Relaxed crystal structures

InBS3 (R32), relaxed in r2SCAN+rVV10:
{"group": "R32", "cell": {"a": 5.892, "c": 10.226}, "sites": [["In", "3a", 0, 0, 0], ["B", "3b", 0, 0, 0.5], ["S", "9e", 0.3057, 0, 0.5]]}

InBS3 (R-3), relaxed in r2SCAN+rVV10:
{"group": "R-3", "cell": {"a": 5.991, "c": 19.183}, "sites": [["In", "6c", 0, 0, 0.3322], ["B", "6c", 0, 0, 0.0752], ["S", "18f", 0.3037, -0.0026, 0.0835]]}

InBS3 (Cc), relaxed in r2SCAN+rVV10:
{"group": "Cc", "cell": {"a": 10.753, "b": 6.257, "c": 5.766, "beta": 89.76}, "sites": [["In", "4a", 0.167, 0.318, 0.99], ["B", "4a", -0.0101, 0.1524, 0.4832], ["S", "4a", 0.1522, 0.279, 0.4239], ["S", "4a", 0.8658, 0.3303, 0.3756], ["S", "4a", 0.979, 0.1287, 0.8403]]}

InBS3 (P-1), relaxed in r2SCAN+rVV10:
{"group": "P-1", "cell": {"a": 6.151, "b": 6.055, "c": 7.316, "alpha": 63.17, "beta": 115.58, "gamma": 119.23}, "sites": [["In", "2i", 0.2662, 0.1327, 0.2375], ["B", "2i", 0.5951, 0.7872, 0.2496], ["S", "2i", 0.8376, 0.7516, 0.1955], ["S", "2i", 0.6842, 0.0761, 0.3268], ["S", "2i", 0.2719, 0.5509, 0.2235]]}

InBS3 (P61), relaxed in r2SCAN+rVV10:
{"group": "P6_1", "cell": {"a": 6.151, "c": 19.013}, "sites": [["In", "6a", 0.6355, 0.6582, 0], ["B", "6a", 0.9822, 0.3316, -0.0005], ["S", "6a", 0.0335, 0.6469, 0.0162], ["S", "6a", 0.6631, 0.0749, -0.0204], ["S", "6a", 0.2314, 0.2645, -0.0019]]}

InBS3 (Cc), relaxed in r2SCAN+rVV10:
{"group": "Cc", "cell": {"a": 10.808, "b": 6.01, "c": 7.308, "beta": 120.84}, "sites": [["In", "4a", 0, 0.1147, 0], ["B", "4a", 0.8358, 0.6144, 0.0104], ["S", "4a", 0.8214, 0.9094, 0.0657], ["S", "4a", 0.1868, 0.9267, 0.9476], ["S", "4a", 0.998, 0.525, 0.026]]}

InBS3 (P21/c), relaxed in r2SCAN+rVV10:
{"group": "P2_1/c", "cell": {"a": 6.752, "b": 11.825, "c": 5.797, "beta": 116.85}, "sites": [["In", "4e", 0.7327, 0.0897, 0.6912], ["B", "4e", 0.1788, 0.2727, 0.1012], ["S", "4e", 0.2968, 0.4067, 0.3028], ["S", "4e", 0.4379, 0.3141, 0.6455], ["S", "4e", 0.0024, 0.1985, 0.2411]]}

InBS3 (P21/c), relaxed in r2SCAN+rVV10:
{"group": "P2_1/c", "cell": {"a": 6.597, "b": 6.954, "c": 9.345, "beta": 97.65}, "sites": [["In", "4e", 0.1088, 0.7385, 0.0415], ["B", "4e", 0.2009, 1.0323, 0.2709], ["S", "4e", 0.9319, 0.0556, 0.1915], ["S", "4e", 0.7482, 0.5931, 0.0347], ["S", "4e", 0.3916, 0.9252, 0.1781]]}

InBS3 (Cm), relaxed in r2SCAN+rVV10:
{"group": "Cm", "cell": {"a": 11.086, "b": 3.918, "c": 6.003, "beta": 120.67}, "sites": [["In", "2a", 0, 0, 0], ["B", "2a", 0.1915, 0, 0.6662], ["S", "2a", 0.0171, 0, 0.6072], ["S", "2a", 0.2254, 0, 0.4046], ["S", "2a", 0.3512, 0, 1.0004]]}

InBS3 (P-1), relaxed in r2SCAN+rVV10:
{"group": "P-1", "cell": {"a": 6.267, "b": 6.261, "c": 6.58, "alpha": 62.07, "beta": 112.66, "gamma": 119.29}, "sites": [["In", "2i", 0.7612, 0.5689, 0.7444], ["B", "2i", 0.136, 0.2072, 0.8576], ["S", "2i", 0.3421, 0.2011, 0.7117], ["S", "2i", 0.171, 0.5561, 0.7878], ["S", "2i", 0.7926, 0.9673, 0.8002]]}

InBS3 (P61), relaxed in r2SCAN+rVV10:
{"group": "P6_1", "cell": {"a": 6.304, "c": 16.625}, "sites": [["In", "6a", 0.629, 0.6072, 0.008], ["B", "6a", 0.9489, 0.2525, 0.0321], ["S", "6a", 0.0178, 0.5843, 0.0178], ["S", "6a", 0.6328, 0.0114, -0.003], ["S", "6a", 0.2118, 0.2183, -0.0178]]}

InBS3 (C2/c), relaxed in r2SCAN+rVV10:
{"group": "C2/c", "cell": {"a": 11.86, "b": 10.88, "c": 5.996, "beta": 108.98}, "sites": [["In", "4e", 0, 0.1117, 0.25], ["In", "4e", 0, 0.6481, 0.25], ["B", "8f", 0.2109, 0.4195, 0.2587], ["S", "8f", 0.1223, 0.0884, 0.6701], ["S", "8f", 0.1391, 0.2663, 0.1202], ["S", "8f", 0.1445, 0.4546, 0.5134]]}

InBS3 (Cc), relaxed in r2SCAN+rVV10:
{"group": "Cc", "cell": {"a": 10.745, "b": 6.364, "c": 6.514, "beta": 122.67}, "sites": [["In", "4a", 0, 0.0749, 0], ["B", "4a", 0.8558, 0.5628, 0.0855], ["S", "4a", 0.8133, 0.8582, 0.0325], ["S", "4a", 0.1896, 0.8789, 0.9631], ["S", "4a", 0.9773, 0.4759, 0.9558]]}

InBS3 (C2/c), relaxed in r2SCAN+rVV10:
{"group": "C2/c", "cell": {"a": 6.403, "b": 10.684, "c": 11.329, "beta": 96.35}, "sites": [["In", "8f", 0.3319, 0.8295, 0.8715], ["B", "8f", 0.8264, 0.9889, 0.9289], ["S", "8f", 0.725, 0.834, 0.8613], ["S", "8f", 0.6359, 0.1261, 0.8958], ["S", "8f", 0.1101, 0.0274, 0.896]]}

InBS3 (P-1), relaxed in r2SCAN:
{"group": "P-1", "cell": {"a": 6.334, "b": 6.317, "c": 6.617, "alpha": 62.59, "beta": 112.47, "gamma": 119.7}, "sites": [["In", "2i", 0.7604, 0.5662, 0.7462], ["B", "2i", 0.1331, 0.2071, 0.8573], ["S", "2i", 0.3374, 0.2066, 0.7074], ["S", "2i", 0.1658, 0.5514, 0.7902], ["S", "2i", 0.7928, 0.9619, 0.8045]]}

InBS3 (C2/c), relaxed in r2SCAN+rVV10:
{"group": "C2/c", "cell": {"a": 6.149, "b": 11.078, "c": 13.038, "beta": 118.12}, "sites": [["In", "8f", 0.1997, 0.8955, 0.1193], ["B", "8f", 0.2611, 0.2189, 0.1799], ["S", "8f", 0.6359, 0.8808, 0.1484], ["S", "8f", 0.0112, 0.101, 0.1075], ["S", "8f", 0.5419, 0.1932, 0.1506]]}
